Relaxed structures: R-3m NiCl2(0001) on Fd-3m Ge(111)

4 cells of NiCl2(0001) on 3 of Ge(111), with [1-210] along [1-21]; the film is strained by +0.5% and +0.5% in the plane and −0.6% along its normal. The learned potential PET-MAD placed the film on the substrate, for up to three pairs of terminations. DFT then relaxed up to 6 Å on each side of the interface, with the rest of the substrate held and the rest of the film rigid, and the same atoms of each slab alone.

The interface (32 Cl, 42 Ge, 3 H and 16 Ni atoms), relaxed in r2SCAN+rVV10:
93
Lattice="0 6.9296 0 -6.0012 -3.4648 0 0 0 60.48" pbc="T T F"
H -5.991 1.156 7.79
H -1.99 1.156 7.79
H -3.99 4.621 7.79
Ge -5.992 1.157 9.332
Ge -1.992 1.157 9.332
Ge -3.992 4.622 9.332
Ge -5.993 -1.153 10.111
Ge -3.993 2.312 10.111
Ge -1.992 5.776 10.111
Ge -5.994 -1.154 12.556
Ge -3.993 2.311 12.556
Ge -1.993 5.775 12.556
Ge -3.994 0.001 13.378
Ge -5.994 3.465 13.378
Ge -1.993 3.465 13.378
Ge -4.001 0 15.827
Ge 0 0 15.827
Ge -2 3.465 15.827
Ge -4.001 -2.31 16.644
Ge -2 1.155 16.644
Ge 0 4.62 16.644
Ge -4.001 -2.31 19.094
Ge -2 1.155 19.094
Ge 0 4.62 19.094
Ge -2 -1.155 19.91
Ge -4.001 2.31 19.91
Ge 0 2.31 19.91
Ge -2 -1.155 22.36
Ge -4.001 2.31 22.36
Ge 0 2.31 22.36
Ge -4.001 0 23.177
Ge 0 0 23.177
Ge -2 3.465 23.177
Ge -4.006 0.003 25.644
Ge -2.01 3.464 25.644
Ge -0.004 6.925 25.644
Ge -4.012 -2.312 26.472
Ge -2.006 1.158 26.47
Ge -0.004 4.616 26.473
Ge -3.903 -2.215 28.973
Ge -1.992 1.015 28.971
Ge -0.149 4.674 28.976
Ge -4.015 2.313 29.309
Ge -0.014 2.312 29.561
Ge -2.015 -1.15 30.182
Cl -4.017 2.323 33.019
Cl -4.034 -1.14 33.056
Cl -1.006 0.607 33.055
Cl -1.007 4.04 33.056
Ni -3.017 0.592 34.368
Ni -0.015 2.324 34.397
Ni -3.016 4.055 34.368
Ni -0.015 5.789 34.369
Cl -5.009 -2.884 35.683
Cl -2.016 -1.141 35.67
Cl -5.01 0.603 35.684
Cl -2.028 2.323 35.684
Cl -3.016 0.592 38.748
Cl -0.016 2.324 38.748
Cl -3.016 4.057 38.748
Cl -0.016 5.789 38.748
Ni -5.017 -2.873 40.059
Ni -2.016 -1.141 40.059
Ni -5.017 0.592 40.059
Ni -2.016 2.324 40.059
Cl -4.017 -1.141 41.37
Cl -1.016 0.592 41.37
Cl -4.017 2.324 41.37
Cl -1.016 4.057 41.37
Cl -5.017 -2.873 44.412
Cl -2.016 -1.141 44.412
Cl -5.017 0.592 44.412
Cl -2.016 2.324 44.412
Ni -4.017 -1.141 45.723
Ni -1.016 0.592 45.723
Ni -4.017 2.324 45.723
Ni -1.016 4.057 45.723
Cl -3.016 0.592 47.034
Cl -0.016 2.324 47.034
Cl -3.016 4.057 47.034
Cl -0.016 5.789 47.034
Cl -4.017 -1.141 50.076
Cl -1.016 0.592 50.076
Cl -4.017 2.324 50.076
Cl -1.016 4.057 50.076
Ni -3.016 0.592 51.387
Ni -0.016 2.324 51.387
Ni -3.016 4.057 51.387
Ni -0.016 5.789 51.387
Cl -5.017 -2.873 52.698
Cl -2.016 -1.141 52.698
Cl -5.017 0.592 52.698
Cl -2.016 2.324 52.698

The strained slab of R-3m NiCl2(0001) alone (32 Cl and 16 Ni atoms), relaxed in r2SCAN+rVV10:
48
Lattice="0 6.9296 0 -6.0012 -3.4648 0 0 0 33.6" pbc="T T F"
Cl -4.016 -1.141 6.993
Cl -1.016 0.592 6.993
Cl -4.016 2.324 6.993
Cl -1.016 4.056 6.993
Ni -3.016 0.592 8.304
Ni -0.016 2.324 8.304
Ni -3.016 4.056 8.304
Ni -0.016 5.789 8.304
Cl -5.017 -2.873 9.615
Cl -2.016 -1.141 9.615
Cl -5.017 0.592 9.615
Cl -2.016 2.324 9.615
Cl -3.016 0.592 12.657
Cl -0.016 2.324 12.657
Cl -3.016 4.056 12.657
Cl -0.016 5.789 12.657
Ni -5.017 -2.873 13.968
Ni -2.016 -1.141 13.968
Ni -5.017 0.592 13.968
Ni -2.016 2.324 13.968
Cl -4.016 -1.141 15.279
Cl -1.016 0.592 15.279
Cl -4.016 2.324 15.279
Cl -1.016 4.056 15.279
Cl -5.017 -2.873 18.321
Cl -2.016 -1.141 18.321
Cl -5.017 0.592 18.321
Cl -2.016 2.324 18.321
Ni -4.016 -1.141 19.632
Ni -1.016 0.592 19.632
Ni -4.016 2.324 19.632
Ni -1.016 4.056 19.632
Cl -3.016 0.592 20.943
Cl -0.016 2.324 20.943
Cl -3.016 4.056 20.943
Cl -0.016 5.789 20.943
Cl -4.016 -1.141 23.985
Cl -1.016 0.592 23.985
Cl -4.016 2.324 23.985
Cl -1.016 4.056 23.985
Ni -3.016 0.592 25.296
Ni -0.016 2.324 25.296
Ni -3.016 4.056 25.296
Ni -0.016 5.789 25.296
Cl -5.017 -2.873 26.607
Cl -2.016 -1.141 26.607
Cl -5.017 0.592 26.607
Cl -2.016 2.324 26.607
